Relaxed point defects in B2Be2O5 (P21)

Each is one defect in a periodic cell, named by the atoms that it adds and removes. Nearby atoms may have rearranged, and its site needn't be the most stable one. Unless it was free, the lattice is the bulk crystal's, which may come from another functional.

One interstitial Be atom (B24Be25O60, charge +1, atomic moments summing to 0.6 μB), loosely relaxed in r2SCAN:
109
Lattice="-6.8623 0 6.4974 -6.9076 0 -6.5381 4.59 -8.5316 0.0136" pbc="T T T"
O -3.291 -6.922 -5.379
Be -3.064 -8.492 -5.322
O -6.065 -0.261 -5.247
Be -3.866 -6.421 -3.994
Be -3.683 -2.055 -3.992
B -0.835 -8.524 -3.916
O -3.968 -4.769 -3.909
B -5.39 -4.25 -3.944
O -8.571 -0.506 -3.914
O -4.02 -0.448 -3.854
O -5.321 -7.076 -3.659
O -5.278 -2.794 -3.663
O -0.754 -7.052 -3.647
O -6.183 -4.935 -2.914
O -1.603 -4.925 -2.887
O -6.211 -0.675 -2.909
O -2.953 -6.895 -2.659
O -7.53 -2.642 -2.668
B -6.098 -2.139 -2.65
B -6.108 -6.4 -2.632
B -1.533 -6.405 -2.606
Be -7.647 -4.282 -2.588
Be -3.078 -4.274 -2.551
O -2.949 -2.642 -2.587
Be -7.663 -0.006 -2.6
Be 1.503 -8.524 -2.529
O -10.041 -2.388 -1.396
O -5.45 -6.664 -1.321
O -0.872 -6.666 -1.306
Be -8.445 -6.362 -1.262
O -5.483 -2.415 -1.308
O -0.853 -2.416 -1.331
Be -8.443 -2.086 -1.334
Be -3.863 -6.352 -1.245
Be 0.72 -6.357 -1.234
O -8.227 -4.77 -1.193
O -3.643 -4.786 -1.179
O 0.928 -4.787 -1.182
Be -3.867 -2.1 -1.224
O -8.213 -0.519 -1.21
O -3.658 -0.529 -1.177
O 1.667 -7.055 -0.158
O -7.497 -7.046 -0.168
B -2.959 -8.495 -0.059
O -2.918 -7.039 -0.144
O -2.916 -2.774 -0.131
O -7.59 -2.709 -0.052
B -10.795 -2.149 -0.139
B 1.582 -8.529 0.001
B -6.181 -6.403 -0.039
B -1.594 -6.372 -0.019
B 2.976 -6.414 -0.029
B -7.605 -4.294 -0.009
B -3.005 -4.253 -0.003
B 1.57 -4.273 -0.006
B -6.165 -2.09 -0.04
B -1.602 -2.124 -0.022
B -12.184 0.001 -0.025
O -10.893 -4.945 0.067
O -6.284 -4.898 0.116
O -1.69 -4.902 0.127
O -10.863 -0.677 0.117
O -6.248 -0.62 0.097
O -1.688 -0.648 0.113
O -10.07 -2.767 0.963
O -5.546 -6.935 1.143
O -5.555 -2.639 1.135
O -0.949 -2.649 1.145
Be -0.723 -8.46 1.208
O -0.958 -6.904 1.156
Be -9.962 -4.355 1.17
Be -5.328 -4.219 1.193
Be -0.739 -4.219 1.211
Be -5.376 -8.521 1.259
O -8.342 -4.582 1.265
O -3.751 -4.544 1.274
O 0.852 -4.523 1.287
O -8.288 -0.364 1.25
O -3.742 -0.267 1.272
Be -8.648 -2.043 1.451
Be -6.133 -6.422 2.52
Be -1.529 -6.397 2.531
Be -6.071 -2.127 2.527
Be -1.539 -2.145 2.515
O -6.268 -4.762 2.617
O -1.664 -4.767 2.633
B -7.678 -4.331 2.566
B -3.085 -4.276 2.575
O -6.242 -0.497 2.632
B -3.081 -0.006 2.573
B -3.047 -8.514 2.654
O -7.654 -2.76 2.742
O -3.009 -7.071 2.846
O -3.008 -2.806 2.829
O -3.879 -4.939 3.609
O -3.882 -0.674 3.594
O -8.436 -0.628 3.67
O -5.222 -6.892 3.847
O -5.224 -2.641 3.826
B -3.796 -2.135 3.85
O -0.626 -6.894 3.864
B -3.802 -6.4 3.894
Be -5.34 -4.285 3.947
B -8.419 -2.107 3.914
Be -5.32 0 3.961
O -3.129 -6.676 5.187
Be -6.136 -2.087 5.261
O -5.898 -0.525 5.328
O -5.185 -2.79 6.333

One interstitial B atom (B25Be24O60, charge +3), loosely relaxed in r2SCAN:
109
Lattice="-6.8623 0 6.4974 -6.9076 0 -6.5381 4.59 -8.5316 0.0136" pbc="T T T"
Be -3.069 -8.487 -5.29
O -3.279 -6.916 -5.342
O -6.064 -0.276 -5.201
Be -3.853 -6.418 -3.979
B -5.38 -4.254 -3.952
Be -3.83 -2.136 -3.975
O -3.973 -4.764 -3.872
O -8.576 -0.504 -3.874
O -3.969 -0.511 -3.862
B -5.385 -0.018 -3.911
O -5.316 -2.803 -3.654
O -5.327 -7.064 -3.62
O -0.709 -7.084 -3.608
O -1.562 -4.943 -2.889
O -6.178 -0.699 -2.86
O -6.1 -4.875 -2.727
O -7.546 -2.643 -2.67
B -6.159 -2.134 -2.697
O -2.937 -6.894 -2.631
B -6.122 -6.473 -2.593
B -1.499 -6.42 -2.585
Be -7.739 -4.261 -2.572
Be -3.011 -4.27 -2.603
O -2.944 -2.647 -2.631
Be -7.659 -0.022 -2.561
Be -3.064 -0.008 -2.526
O -5.442 -6.695 -1.276
O -0.88 -6.651 -1.266
Be -3.823 -6.463 -1.258
Be -5.354 -4.282 -1.311
O -5.446 -2.589 -1.282
O -10.051 -2.408 -1.304
O -0.881 -2.412 -1.27
Be -8.452 -6.368 -1.208
Be 0.719 -6.36 -1.183
O -8.179 -4.782 -1.153
O -3.791 -4.75 -1.191
Be -8.49 -2.053 -1.238
Be -3.823 -2.057 -1.237
O -8.231 -0.51 -1.174
O -3.668 -0.52 -1.156
O 0.921 -4.783 -1.132
O -2.927 -7.058 -0.124
O -7.486 -7.038 -0.118
O 1.667 -7.045 -0.11
O -12.109 -2.784 -0.128
O -2.961 -2.778 -0.117
O -7.534 -2.743 -0.135
B 1.575 -8.518 0.04
B -6.154 -6.563 -0.006
B -1.629 -6.396 0.008
B 2.98 -6.396 0.023
B 1.573 -4.258 0.041
B -7.661 -4.189 0.017
B -3.067 -4.218 0.033
B -10.789 -2.133 -0.015
B -6.232 -2.124 0.025
B -1.608 -2.114 0.005
B -12.197 -0.023 0.019
B -7.602 -0.009 0.015
O -10.888 -4.912 0.126
O -6.125 -4.767 0.101
O -10.873 -0.653 0.135
O -6.253 -0.692 0.134
O -1.812 -4.905 0.159
O -1.705 -0.646 0.152
Be -0.735 -8.476 1.247
O -5.526 -6.943 1.17
O -0.982 -6.909 1.178
Be -9.941 -4.229 1.192
Be -0.785 -4.222 1.225
O -10.129 -2.662 1.152
O -5.588 -2.738 1.212
O -0.99 -2.663 1.176
Be -9.912 -0.015 1.237
O -8.302 -4.54 1.268
O -3.925 -4.507 1.309
B -5.387 -4.184 1.296
O -8.318 -0.294 1.29
O -3.753 -0.272 1.313
O 0.816 -4.559 1.359
O -6.171 -4.733 2.515
Be -1.572 -2.134 2.535
Be -6.096 -6.455 2.558
Be -1.567 -6.425 2.555
B -7.672 -4.247 2.576
Be -6.136 -2.124 2.623
O -6.247 -0.508 2.65
B -7.673 -0.019 2.606
B -3.091 -0.02 2.61
O -1.701 -4.774 2.657
B -3.111 -4.257 2.686
O -3.008 -7.084 2.9
O -7.585 -2.815 2.883
O -3.028 -2.814 2.895
O -8.466 -0.685 3.634
O -3.881 -4.94 3.675
O -3.88 -0.672 3.653
O -5.214 -6.897 3.883
O -0.617 -6.884 3.9
B -3.79 -6.426 3.943
O -5.223 -2.637 3.898
B -8.382 -2.138 3.923
B -3.809 -2.128 3.942
Be -5.304 -4.259 4.038
Be -5.35 -0.023 3.989
O -3.126 -6.662 5.242
Be -6.153 -2.088 5.332
O -5.925 -0.515 5.373

One interstitial B atom (B25Be24O60, charge +2, atomic moments summing to 0.7 μB), loosely relaxed in r2SCAN:
109
Lattice="-6.8623 0 6.4974 -6.9076 0 -6.5381 4.59 -8.5316 0.0136" pbc="T T T"
Be -3.069 -8.487 -5.287
O -3.288 -6.92 -5.336
O -6.069 -0.277 -5.208
Be -3.863 -6.423 -3.97
Be -3.842 -2.135 -3.975
O -3.99 -4.77 -3.872
B -5.392 -4.262 -3.932
O -8.588 -0.514 -3.875
O -3.983 -0.513 -3.858
B -5.399 -0.012 -3.909
O -5.327 -2.804 -3.657
O -5.334 -7.069 -3.609
O -0.737 -7.096 -3.602
O -1.642 -4.966 -2.863
O -6.2 -0.699 -2.872
O -6.106 -4.876 -2.718
O -7.556 -2.646 -2.666
B -6.166 -2.132 -2.695
O -2.959 -6.925 -2.626
B -6.117 -6.458 -2.57
B -1.526 -6.429 -2.581
Be -3.033 -4.277 -2.619
O -2.952 -2.646 -2.635
Be -7.675 -0.032 -2.561
Be -7.721 -4.27 -2.549
Be -3.068 -0.008 -2.532
O -5.443 -6.687 -1.257
O -0.874 -6.677 -1.27
Be -3.828 -6.463 -1.26
O -5.464 -2.531 -1.315
O -10.058 -2.408 -1.302
O -0.864 -2.405 -1.276
Be -8.458 -6.36 -1.199
Be 0.726 -6.36 -1.192
O -3.725 -4.781 -1.221
Be -5.273 -4.213 -1.167
Be -8.495 -2.063 -1.227
Be -3.812 -2.056 -1.247
O -8.242 -0.511 -1.167
O -3.664 -0.52 -1.153
O -8.206 -4.775 -1.137
O 0.927 -4.791 -1.112
O -2.917 -2.782 -0.153
O -7.496 -7.037 -0.113
O -2.927 -7.045 -0.121
O 1.667 -7.047 -0.103
O -12.109 -2.782 -0.125
O -7.531 -2.743 -0.124
B -3.025 -8.522 0.031
B 1.578 -8.517 0.04
B -6.173 -6.495 0.03
B -1.606 -6.404 0.001
B 2.979 -6.391 0.026
B 1.577 -4.261 0.041
B -2.986 -4.231 -0.004
B -10.793 -2.129 -0.01
B -6.244 -2.084 0.01
B -1.587 -2.11 -0.005
B -12.195 -0.012 0.014
O -10.883 -4.911 0.137
O -1.732 -4.91 0.132
O -6.203 -4.836 0.13
B -7.666 -4.208 0.054
O -6.271 -0.66 0.124
O -10.874 -0.647 0.14
O -1.698 -0.643 0.152
B -5.075 -3.967 0.803
O -5.547 -6.93 1.196
O -0.979 -6.917 1.184
Be -9.932 -4.228 1.206
Be -0.762 -4.224 1.232
O -10.135 -2.659 1.155
O -5.561 -2.678 1.176
O -0.984 -2.662 1.178
Be -5.338 -8.516 1.259
Be -0.743 -8.484 1.255
O -8.322 -4.545 1.295
O -3.809 -4.505 1.266
O -8.329 -0.281 1.292
O -3.753 -0.273 1.313
O 0.821 -4.56 1.367
Be -1.578 -2.144 2.539
Be -6.132 -6.395 2.58
Be -1.56 -6.427 2.564
B -7.652 -4.303 2.641
Be -6.144 -2.175 2.617
O -6.251 -0.525 2.644
B -7.673 -0.022 2.607
B -3.099 -0.023 2.618
O -6.317 -4.819 2.74
O -1.688 -4.779 2.666
B -3.107 -4.272 2.678
O -3.001 -7.091 2.905
O -7.598 -2.826 2.89
O -3.033 -2.825 2.895
O -3.898 -4.957 3.645
O -8.472 -0.689 3.628
O -3.89 -0.682 3.651
O -5.212 -6.917 3.894
O -0.617 -6.884 3.907
B -3.801 -6.428 3.938
O -5.229 -2.648 3.897
B -8.379 -2.144 3.912
B -3.819 -2.147 3.939
Be -5.388 -4.304 3.976
Be -5.354 -0.024 3.985
O -3.131 -6.66 5.245
Be -6.135 -2.098 5.313
O -5.919 -0.519 5.369

O in place of one Be atom (B24Be23O61, charge +2), loosely relaxed in r2SCAN:
108
Lattice="-6.8623 0 6.4974 -6.9076 0 -6.5381 4.59 -8.5316 0.0136" pbc="T T T"
O -3.264 -6.925 -5.369
Be -3.061 -8.496 -5.324
O -6.037 -0.273 -5.238
Be -3.849 -6.403 -4.006
Be -3.883 -2.173 -3.958
O -8.574 -0.521 -3.953
O -3.975 -4.772 -3.891
B -5.402 -4.289 -3.939
B -5.412 -0.032 -3.898
O -5.306 -7.089 -3.665
O -4.095 -0.609 -3.69
O -0.709 -7.091 -3.644
O -5.333 -2.836 -3.643
O -6.193 -4.961 -2.913
O -1.594 -4.953 -2.899
O -6.256 -0.692 -2.919
O -2.935 -6.906 -2.681
O -7.542 -2.664 -2.675
Be -7.687 -0.006 -2.711
B -6.094 -6.409 -2.647
B -1.511 -6.408 -2.628
Be -7.652 -4.295 -2.579
Be -3.062 -4.29 -2.564
O -2.923 -2.656 -2.645
B -6.131 -2.162 -2.63
Be -3.125 -0.016 -2.531
O -5.435 -6.67 -1.337
O -0.854 -6.675 -1.303
Be -3.856 -6.337 -1.287
O -10.02 -2.429 -1.334
O -5.464 -2.389 -1.31
O -0.843 -2.411 -1.298
Be -8.428 -2.135 -1.304
O -8.188 -0.53 -1.303
Be 0.738 -6.357 -1.214
Be -8.447 -6.335 -1.226
O -8.228 -4.779 -1.189
O -3.631 -4.79 -1.18
O 0.957 -4.793 -1.165
Be -3.86 -2.092 -1.23
O -3.653 -0.52 -1.15
B -2.784 -8.461 -0.375
O -2.895 -7.079 -0.201
O -12.086 -2.788 -0.173
O -7.517 -2.758 -0.158
O -7.474 -7.013 -0.131
O 1.68 -7.041 -0.127
B -6.163 -6.34 -0.097
O -2.909 -2.776 -0.15
B -10.767 -2.186 -0.062
O -10.899 -0.642 -0.07
B -7.612 -8.47 0.037
B 1.591 -8.519 0.019
B -1.559 -6.357 -0.025
B 2.992 -6.386 0.012
B 1.589 -4.274 0.019
B -7.611 -4.241 -0.009
B -2.998 -4.25 -0.005
B -6.191 -2.151 -0.037
B -1.598 -2.124 -0.013
O -10.861 -4.909 0.107
O -6.265 -4.874 0.088
O -1.68 -4.909 0.126
O -6.309 -0.633 0.138
O -1.681 -0.642 0.111
O -5.427 -6.694 1.111
O -10.146 -2.629 1.139
O -5.556 -2.635 1.15
O -8.596 -0.39 1.126
O -5.15 -8.525 1.228
Be -0.723 -8.463 1.213
O -0.97 -6.918 1.16
Be -9.927 -4.221 1.201
Be -5.317 -4.21 1.207
Be -0.731 -4.219 1.213
O -0.954 -2.656 1.154
O -8.329 -4.531 1.264
O -3.733 -4.538 1.277
O 0.848 -4.549 1.292
O -3.751 -0.273 1.284
Be -1.486 -6.395 2.547
Be -1.538 -2.167 2.522
Be -6.122 -6.409 2.551
O -6.246 -4.77 2.618
O -1.658 -4.789 2.637
B -7.668 -4.287 2.57
B -3.073 -4.291 2.583
Be -6.117 -2.182 2.55
B -3.073 -0.02 2.57
O -6.234 -0.518 2.714
O -2.966 -7.117 2.937
O -7.587 -2.817 2.86
O -2.995 -2.832 2.866
B -2.869 -8.489 3.077
O -3.875 -4.96 3.613
O -8.457 -0.685 3.643
O -3.831 -0.697 3.627
O -5.207 -6.916 3.856
O -0.602 -6.92 3.879
B -3.808 -6.386 3.942
O -5.202 -2.648 3.864
B -8.377 -2.205 3.913
B -3.776 -2.171 3.892
Be -5.338 -4.288 3.956
Be -5.202 -0.007 4.013
O -3.127 -6.67 5.221
Be -6.117 -2.125 5.281
O -5.875 -0.52 5.357

O in place of one Be atom (B24Be23O61, charge -2), loosely relaxed in r2SCAN:
108
Lattice="-6.8623 0 6.4974 -6.9076 0 -6.5381 4.59 -8.5316 0.0136" pbc="T T T"
O -3.271 -6.921 -5.373
Be -3.099 -8.512 -5.281
O -6.088 -0.261 -5.253
O -8.629 -0.571 -4.138
B -5.353 -4.29 -3.952
Be -8.397 -2.106 -4.019
Be -3.823 -2.141 -4.005
Be -3.793 -6.476 -3.945
O -3.943 -4.779 -3.924
O -3.904 -0.501 -3.927
B -5.402 -0.04 -3.922
O -5.29 -7.109 -3.675
O -5.251 -2.848 -3.671
O -0.705 -7.083 -3.639
O -6.151 -4.974 -2.935
O -1.538 -4.897 -2.902
O -6.042 -0.742 -2.928
O -7.465 -2.698 -2.76
O -2.913 -6.741 -2.661
O -2.91 -2.636 -2.669
B -6.074 -2.114 -2.675
B -6.059 -6.441 -2.645
B -1.535 -6.42 -2.621
Be -7.597 -4.281 -2.61
Be -3.033 -4.311 -2.579
Be -3.055 -0.018 -2.583
O -8.37 -0.558 -1.895
Be -8.447 -2.03 -1.401
O -5.419 -6.674 -1.333
O -0.846 -6.654 -1.296
Be -8.423 -6.359 -1.262
Be -3.783 -6.423 -1.323
O -0.834 -2.453 -1.309
O -10.065 -2.427 -1.347
O -5.435 -2.409 -1.312
Be -3.864 -2.086 -1.259
Be 0.737 -6.363 -1.244
O -8.2 -4.794 -1.233
O -3.623 -4.783 -1.187
O 0.972 -4.794 -1.188
O -3.659 -0.511 -1.216
O -8.688 -0.477 -0.488
O -7.493 -7.04 -0.178
O 1.681 -7.036 -0.153
O -12.102 -2.788 -0.19
O -7.505 -2.767 -0.24
O -2.91 -2.765 -0.168
O -2.899 -7.024 -0.122
B -6.164 -6.391 -0.064
B -7.577 -4.235 -0.062
B -10.783 -2.126 -0.063
B -6.208 -2.113 -0.071
B 1.582 -8.529 -0.026
B -1.588 -6.383 -0.025
B 2.999 -6.389 0.013
B -2.995 -4.251 -0.023
B 1.594 -4.259 -0.002
B -1.588 -2.118 -0.039
O -1.681 -0.64 0.032
B -12.217 -0.001 -0.015
O -10.859 -4.903 0.093
O -6.259 -4.9 0.087
O -1.673 -4.899 0.123
O -10.945 -0.673 0.126
O -6.337 -0.63 0.117
B -3.032 -8.457 0.227
O -5.54 -6.918 1.117
O -10.129 -2.657 1.107
O -0.949 -2.66 1.124
O -5.576 -2.645 1.128
Be -5.307 -8.503 1.165
Be -0.741 -8.487 1.19
O -0.957 -6.915 1.164
O -8.308 -4.511 1.239
Be -9.913 -4.226 1.187
Be -5.326 -4.214 1.183
Be -0.73 -4.214 1.207
O -3.775 -0.271 1.214
O -3.73 -4.526 1.274
O 0.859 -4.547 1.275
O -8.284 -0.17 1.508
Be -6.125 -6.43 2.504
Be -6.112 -2.132 2.516
B -3.03 -0.055 2.538
Be -1.489 -6.408 2.554
O -6.224 -4.766 2.592
O -1.641 -4.784 2.62
B -7.648 -4.258 2.556
B -3.058 -4.275 2.585
B -3.023 -8.515 2.745
O -6.211 -0.498 2.664
O -7.571 -2.781 2.835
O -2.974 -2.83 2.867
O -2.921 -7.052 2.968
O -3.857 -4.937 3.62
O -3.871 -0.712 3.563
O -8.413 -0.668 3.731
O -5.182 -6.898 3.841
O -5.211 -2.654 3.832
O -0.579 -6.919 3.863
B -3.765 -6.387 3.932
Be -5.326 -4.283 3.929
B -3.777 -2.152 3.881
B -8.358 -2.149 3.901
Be -5.278 -0.026 3.951
O -3.118 -6.647 5.236
Be -6.12 -2.098 5.256
O -5.916 -0.524 5.312

O in place of one Be atom (B24Be23O61, charge -4), loosely relaxed in r2SCAN:
108
Lattice="-6.8623 0 6.4974 -6.9076 0 -6.5381 4.59 -8.5316 0.0136" pbc="T T T"
O -3.283 -6.886 -5.448
O -6.076 -0.32 -5.29
Be -3.11 -8.505 -5.167
B -5.332 -4.287 -3.955
Be -3.799 -2.086 -3.988
O -3.953 -4.712 -3.949
B -1.479 -8.382 -3.759
Be -3.621 -6.853 -3.828
O -5.284 -2.854 -3.67
O -2.791 -8.129 -3.629
O -5.273 -7.196 -3.618
O -0.777 -6.991 -3.563
O -6.157 -4.991 -2.942
O -1.428 -4.774 -2.806
O -5.735 -0.788 -2.782
O -7.495 -2.626 -2.686
B -6.052 -6.465 -2.644
Be -7.592 -4.26 -2.569
O -2.896 -2.646 -2.628
B -6.006 -2.115 -2.624
Be -3.05 -0.065 -2.622
O -2.944 -6.278 -2.468
B -1.503 -6.243 -2.526
Be -3.079 -4.489 -2.547
O -5.445 -6.657 -1.3
O -5.41 -2.492 -1.269
O -10.048 -2.417 -1.336
O -0.842 -2.433 -1.279
Be -3.831 -2.106 -1.273
Be -8.424 -1.991 -1.296
O -0.846 -6.616 -1.239
Be -8.437 -6.37 -1.244
Be 0.736 -6.37 -1.231
Be -3.857 -6.293 -1.186
O -8.202 -4.797 -1.199
O 0.952 -4.792 -1.182
O -3.624 -0.529 -1.22
O -3.763 -4.666 -1.052
O -8.364 -0.515 -1.059
O -7.506 -7.046 -0.157
O 1.664 -7.035 -0.159
O -12.095 -2.777 -0.181
O -7.496 -2.781 -0.182
O -2.924 -7.013 -0.118
O -2.915 -2.727 -0.096
B -6.173 -2.131 -0.055
B -6.192 -6.401 -0.027
B -1.63 -6.365 0.007
B 2.981 -6.38 -0.012
B 1.597 -4.254 -0.005
B -7.59 -4.242 -0.01
B -3.04 -4.194 0.047
B -10.76 -2.114 -0.044
B -1.593 -2.097 0.006
B -12.196 -0.022 0.021
B -7.635 -0.004 -0.044
B -3.022 -0.002 -0.04
O -10.86 -4.888 0.056
O -6.282 -4.909 0.129
O -1.72 -4.88 0.142
O -6.286 -0.652 0.082
O -10.863 -0.649 0.09
O -1.689 -0.629 0.072
O -5.558 -6.922 1.145
O -10.126 -2.67 1.102
O -0.935 -2.688 1.149
Be -0.807 -8.466 1.168
O -0.996 -6.891 1.185
Be -9.955 -4.244 1.231
Be -5.339 -4.234 1.222
Be -0.726 -4.229 1.2
O -5.557 -2.659 1.156
O -3.88 -0.224 1.177
Be -9.901 -0.005 1.24
O 0.856 -4.554 1.262
O -8.322 -4.517 1.288
O -3.748 -4.539 1.33
O -8.284 -0.254 1.317
O -2.065 -0.862 2.342
Be -6.177 -6.497 2.534
Be -1.56 -2.216 2.548
Be -6.107 -2.124 2.522
B -3.18 -0.155 2.52
Be -1.527 -6.421 2.574
O -6.21 -4.764 2.598
B -3.088 -4.318 2.635
B -7.623 -4.216 2.58
O -10.489 -0.552 2.552
O -6.228 -0.494 2.606
B -7.656 -0.025 2.593
O -1.652 -4.797 2.662
O -7.557 -2.751 2.828
O -2.987 -7.076 2.891
O -3.024 -2.917 2.934
O -3.884 -4.983 3.645
O -3.98 -0.754 3.593
O -8.344 -0.667 3.699
O -5.211 -6.915 3.857
O -0.601 -6.933 3.87
B -3.799 -6.436 3.913
Be -5.347 -4.307 3.938
O -5.24 -2.684 3.864
B -3.812 -2.188 3.916
B -8.364 -2.14 3.909
Be -5.349 -0.034 3.959
O -3.124 -6.671 5.196
Be -6.136 -2.093 5.288
O -5.91 -0.533 5.329

O in place of one Be atom (B24Be23O61, charge +1, atomic moments summing to 0.9 μB), loosely relaxed in r2SCAN:
108
Lattice="-6.8623 0 6.4974 -6.9076 0 -6.5381 4.59 -8.5316 0.0136" pbc="T T T"
O -3.269 -6.925 -5.361
Be -3.074 -8.497 -5.294
O -6.07 -0.281 -5.222
Be -3.85 -6.408 -3.998
Be -3.892 -2.141 -3.975
O -3.98 -4.772 -3.893
B -5.407 -4.289 -3.936
O -8.587 -0.522 -3.919
B -5.419 -0.054 -3.877
O -5.316 -7.09 -3.666
O -4.126 -0.613 -3.713
O -0.711 -7.092 -3.647
O -5.348 -2.839 -3.649
O -6.195 -4.967 -2.907
O -1.597 -4.953 -2.9
O -6.286 -0.696 -2.896
O -2.938 -6.907 -2.681
O -7.553 -2.666 -2.661
O -2.929 -2.655 -2.66
B -6.102 -6.419 -2.647
B -1.509 -6.414 -2.627
Be -7.654 -4.295 -2.571
Be -3.062 -4.279 -2.57
B -6.138 -2.158 -2.624
Be -7.701 -0.018 -2.621
Be -3.123 -0.045 -2.582
O -5.422 -6.681 -1.337
O -0.844 -6.67 -1.313
Be -3.829 -6.335 -1.297
O -10.037 -2.436 -1.34
O -5.456 -2.401 -1.316
O -0.857 -2.398 -1.31
Be -8.447 -2.113 -1.263
Be -8.432 -6.36 -1.222
Be 0.746 -6.375 -1.224
O -8.208 -4.803 -1.18
O -3.632 -4.78 -1.187
O 0.957 -4.808 -1.17
Be -3.856 -2.088 -1.25
O -8.239 -0.522 -1.221
O -3.635 -0.522 -1.164
B -2.917 -8.476 -0.164
O -2.885 -7.029 -0.219
O -7.502 -2.778 -0.156
O -2.911 -2.772 -0.154
O -7.442 -7.037 -0.111
O 1.684 -7.044 -0.129
B -6.137 -6.377 -0.105
B -10.794 -2.183 -0.063
O -10.978 -0.702 -0.082
B 1.595 -8.524 0.009
B -1.57 -6.364 -0.039
B 2.996 -6.39 0.012
B -7.595 -4.26 -0.004
B 1.582 -4.285 0.014
B -2.993 -4.247 -0.011
B -6.182 -2.137 -0.041
B -1.6 -2.119 -0.018
B -7.63 -8.5 0.058
O -10.862 -4.912 0.108
O -6.249 -4.924 0.127
O -1.674 -4.901 0.118
O -6.281 -0.637 0.113
O -1.678 -0.641 0.126
O -5.33 -6.761 1.136
O -10.153 -2.624 1.131
O -5.548 -2.649 1.143
Be -0.725 -8.476 1.201
O -0.974 -6.92 1.155
Be -9.927 -4.211 1.196
Be -5.305 -4.213 1.212
Be -0.736 -4.221 1.214
O -0.961 -2.656 1.155
O -8.235 -0.137 1.228
O -4.96 -8.286 1.285
O 0.843 -4.559 1.293
O -8.326 -4.537 1.265
O -3.725 -4.537 1.278
O -3.747 -0.276 1.278
Be -1.508 -6.403 2.544
Be -6.12 -2.168 2.531
Be -1.539 -2.164 2.534
Be -6.113 -6.43 2.585
O -6.243 -4.791 2.622
O -1.654 -4.784 2.639
B -7.665 -4.288 2.575
B -3.072 -4.291 2.589
B -3.086 -0.025 2.576
O -6.24 -0.513 2.656
B -2.998 -8.508 2.754
O -2.969 -7.082 2.921
O -7.583 -2.821 2.853
O -3 -2.829 2.863
O -3.87 -4.957 3.623
O -8.474 -0.685 3.584
O -3.866 -0.698 3.619
O -5.199 -6.923 3.861
O -0.609 -6.923 3.886
B -3.785 -6.405 3.935
O -5.214 -2.651 3.856
B -8.387 -2.166 3.881
B -3.787 -2.169 3.89
Be -5.334 -4.295 3.956
Be -5.282 -0.018 3.963
O -3.117 -6.674 5.23
Be -6.137 -2.137 5.268
O -5.892 -0.529 5.353
O -5.203 -2.81 6.358

O in place of one Be atom (B24Be23O61, charge -1, atomic moments summing to 0.9 μB), loosely relaxed in r2SCAN:
108
Lattice="-6.8623 0 6.4974 -6.9076 0 -6.5381 4.59 -8.5316 0.0136" pbc="T T T"
O -3.266 -6.92 -5.372
Be -3.084 -8.503 -5.281
O -6.067 -0.264 -5.255
O -8.631 -0.566 -4.104
B -5.352 -4.298 -3.954
Be -3.823 -2.149 -3.996
Be -3.792 -6.465 -3.948
O -3.943 -4.779 -3.922
O -3.924 -0.501 -3.907
B -5.418 -0.038 -3.913
O -5.289 -7.11 -3.673
O -5.255 -2.853 -3.666
O -0.722 -7.089 -3.631
O -6.148 -4.979 -2.931
O -1.547 -4.901 -2.898
O -6.073 -0.752 -2.921
O -7.475 -2.713 -2.751
O -2.914 -2.633 -2.665
B -6.065 -2.135 -2.672
O -2.931 -6.746 -2.646
B -6.064 -6.442 -2.646
B -1.547 -6.415 -2.615
Be -7.596 -4.313 -2.619
Be -3.034 -4.299 -2.578
Be -3.061 -0.011 -2.566
O -8.213 -0.599 -1.919
O -10.048 -2.417 -1.358
Be -8.449 -2.212 -1.422
O -5.415 -6.679 -1.327
O -0.855 -6.654 -1.293
Be -8.429 -6.364 -1.26
Be -3.798 -6.36 -1.319
O -5.44 -2.408 -1.308
O -0.834 -2.432 -1.31
Be -3.86 -2.084 -1.252
Be 0.733 -6.354 -1.235
O -8.201 -4.796 -1.23
O -3.632 -4.759 -1.184
O 0.971 -4.784 -1.185
O -3.656 -0.509 -1.204
O -8.619 -0.513 -0.633
O -7.488 -7.039 -0.177
O -12.081 -2.777 -0.189
O -7.51 -2.775 -0.235
O -2.906 -2.756 -0.161
O -2.915 -7.007 -0.126
O 1.68 -7.033 -0.146
B -6.165 -6.39 -0.052
B -10.767 -2.121 -0.052
B -6.208 -2.114 -0.068
B -7.601 -8.523 -0.004
B 1.586 -8.521 -0.019
B -1.583 -6.366 -0.028
B 3.001 -6.388 0.009
B -7.576 -4.256 -0.049
B 1.602 -4.256 -0.002
B -2.996 -4.236 -0.017
B -1.584 -2.113 -0.038
O -10.853 -4.901 0.091
O -6.256 -4.902 0.088
O -1.677 -4.891 0.121
O -10.884 -0.649 0.124
O -6.352 -0.616 0.109
O -1.678 -0.633 0.053
B -3.02 -8.409 0.219
O -5.55 -6.913 1.139
O -10.117 -2.653 1.112
O -0.94 -2.658 1.122
O -5.582 -2.639 1.124
Be -0.744 -8.481 1.191
O -0.967 -6.914 1.158
O -8.308 -4.518 1.243
Be -9.911 -4.23 1.191
Be -5.327 -4.213 1.187
Be -0.723 -4.215 1.2
O -3.777 -0.27 1.224
Be -5.36 -8.484 1.263
O -3.735 -4.523 1.272
O 0.866 -4.544 1.275
O -8.316 -0.181 1.445
Be -6.14 -6.416 2.521
Be -1.502 -6.411 2.549
Be -6.122 -2.134 2.515
Be -1.502 -2.122 2.497
B -3.048 -0.045 2.529
O -6.228 -4.762 2.597
O -1.643 -4.787 2.618
B -7.651 -4.26 2.563
B -3.063 -4.281 2.58
O -6.226 -0.499 2.647
B -3.042 -8.518 2.715
O -7.577 -2.783 2.834
O -2.945 -7.059 2.942
O -2.974 -2.829 2.861
O -3.858 -4.939 3.618
O -3.853 -0.701 3.585
O -8.428 -0.667 3.7
O -5.193 -6.897 3.847
O -5.208 -2.647 3.83
O -0.586 -6.919 3.861
B -3.774 -6.391 3.926
Be -5.327 -4.281 3.931
B -3.786 -2.155 3.868
B -8.361 -2.148 3.897
Be -5.287 -0.023 3.949
O -3.119 -6.655 5.227
Be -6.115 -2.093 5.264
O -5.89 -0.524 5.319
